Relaxed structures from a DFT study of gaseous PO2; name: phosphorus dioxide

They can include metastable forms and fragments. An ion may have rearranged or come apart. Learned potentials proposed many of the starting structures.

The neutral form of PO2 (2 O and 1 P atoms, doublet), relaxed in ωB97X-D3(BJ):
3
pbc="F F F"
P 0.16 0.31 0.141
O -1.219 0.127 0.6
O 1.059 -0.438 -0.741

The cation of PO2 (2 O and 1 P atoms, charge +1, singlet), relaxed in ωB97X-D3(BJ):
3
pbc="F F F"
P 0 0 0
O -1.198 0.251 0.736
O 1.198 -0.251 -0.736

The anion of PO2 (2 O and 1 P atoms, charge -1, singlet), relaxed in ωB97X-D3(BJ):
3
pbc="F F F"
P 0.195 0.443 0.152
O -1.194 0.046 0.554
O 0.999 -0.489 -0.706
